Relaxed structures: NaTa0.25Sb0.75O3/PbTiO3 on SrTiO3(001)

Each layer is strained to the substrate's lattice, and an alloy is one ordered cell. In a superlattice, the layers' middles were held while the interfaces relaxed.

Bulk NaTa0.25Sb0.75O3, strained in its (001) plane, started from a⁻a⁻c⁻ tilts (NaTa0.25Sb0.75O3), relaxed in r2SCAN:
{"group": "P-1", "cell": {"a": 5.524, "b": 5.524, "c": 7.666, "alpha": 90.03, "beta": 90.06, "gamma": 90.0}, "sites": [["Na", "2i", 0.0288, 0.5054, 0.2493], ["Na", "2i", 0.4724, 0.0083, 0.7503], ["O", "2i", 0.0125, 0.9241, 0.749], ["O", "2i", 0.2132, 0.2887, 0.5456], ["O", "2i", 0.2214, 0.2796, 0.9612], ["O", "2i", 0.2788, 0.779, 0.0376], ["O", "2i", 0.2874, 0.7883, 0.4566], ["O", "2i", 0.4802, 0.4134, 0.2504], ["Sb", "1b", 0, 0, 0.5], ["Sb", "1e", 0.5, 0.5, 0], ["Sb", "1h", 0.5, 0.5, 0.5], ["Ta", "1a", 0, 0, 0]]}

A superlattice of the two layers (11 Na, 72 O, 13 Pb, 8 Sb, 3 Ta and 13 Ti atoms), relaxed in r2SCAN:
120
Lattice="5.524 0 0 0 5.524 0 -0.0094 0.0192 46.8469" pbc="T T T"
Ta 5.519 5.463 0.039
Ti 2.722 2.678 0.089
O 4.068 1.342 0.154
O 4.225 4.081 0.17
O 0.389 0.085 1.945
Na 5.489 2.616 1.878
O 2.388 2.827 1.93
Na 2.779 5.355 1.879
O 3.913 1.154 3.508
O 4.374 3.92 3.512
Sb 2.765 2.759 3.846
Sb 5.518 0.001 3.852
O 1.161 1.593 4.178
O 1.6 4.354 4.174
Na 2.729 0.164 5.752
O 3.242 2.659 5.754
Na 0.043 2.922 5.754
O 5.097 5.451 5.754
O 1.218 1.548 7.378
O 1.541 4.308 7.369
Ta 5.521 0.008 7.666
Sb 2.759 2.77 7.666
O 3.976 1.231 7.963
O 4.299 3.992 7.954
O 0.415 0.079 9.59
Na 5.474 2.619 9.58
O 2.279 2.881 9.585
Na 2.788 5.375 9.577
O 3.924 1.189 11.15
O 4.349 3.948 11.166
Sb 5.519 0.012 11.499
Sb 2.757 2.774 11.499
O 1.164 1.6 11.832
O 1.589 4.358 11.848
Na 2.726 0.173 13.421
O 3.235 2.666 13.413
Na 0.04 2.928 13.418
O 5.099 5.469 13.408
O 1.208 1.556 15.034
O 1.54 4.318 15.054
Ta 5.51 0.018 15.329
Sb 2.755 2.773 15.324
O 3.96 1.228 15.614
O 4.299 3.99 15.619
Na 5.485 2.638 17.244
O 2.296 2.834 17.24
Na 2.761 5.384 17.23
O 0.37 0.119 17.252
O 4.343 3.945 18.844
O 3.881 1.158 18.883
Sb 5.509 0.014 19.165
Sb 2.744 2.778 19.155
O 1.602 4.391 19.355
O 1.12 1.638 19.482
O 3.057 2.745 21.088
O 5.272 5.438 21.099
Pb 2.749 0.129 21.277
Na 5.516 2.903 21.296
O 1.329 1.388 22.965
O 1.385 4.13 22.993
Ti 5.515 0.127 23.09
Ti 2.776 2.902 23.081
O 4.077 1.311 23.185
O 4.157 4.098 23.207
Pb 0.02 2.976 25.029
Pb 2.776 0.215 25.08
O 2.646 2.695 25.053
O 0.087 5.478 25.051
Ti 0.007 0.124 27.037
O 4.137 1.357 26.996
Ti 2.749 2.888 27.033
O 4.125 4.124 26.993
O 1.416 1.313 27.089
O 1.323 4.074 27.077
Pb 2.773 0.152 29.019
O 2.786 2.727 29.016
Pb 5.511 2.913 29.011
O 5.476 5.486 29.016
Ti 5.515 0.021 30.991
O 4.029 1.297 30.994
O 1.267 1.507 30.989
Ti 2.753 2.783 30.991
O 4.239 4.059 30.994
O 1.477 4.269 30.989
O -0.005 0.02 32.973
Pb 2.752 0.02 32.973
O 2.749 2.782 32.973
Pb 5.515 2.782 32.973
Ti 5.515 0.02 34.955
O 1.477 1.296 34.958
O 4.239 1.506 34.953
Ti 2.753 2.782 34.955
O 1.267 4.058 34.958
O 4.029 4.268 34.953
Pb 2.753 0.02 36.937
O 5.511 0.02 36.937
O 2.757 2.782 36.937
Pb 5.514 2.782 36.937
O 4.1 1.4 38.945
O 1.3 1.518 38.883
Ti 2.736 2.704 38.929
O 4.194 4.161 38.936
O 1.46 4.289 38.884
Ti 5.514 5.469 38.896
O 0.08 0.1 40.896
Pb 5.494 2.603 40.881
O 2.695 2.874 40.887
Pb 2.721 5.35 40.881
O 4.189 1.491 42.798
O 4.113 4.249 42.796
Ti 5.497 5.455 42.837
Ti 2.757 2.684 42.92
O 1.386 4.229 42.946
O 1.374 1.456 42.95
Pb 5.489 2.646 44.813
O 2.92 2.865 44.839
Pb 2.728 5.375 44.818
O 5.373 0.087 44.865
O 1.289 1.53 46.649
O 1.49 4.28 46.658
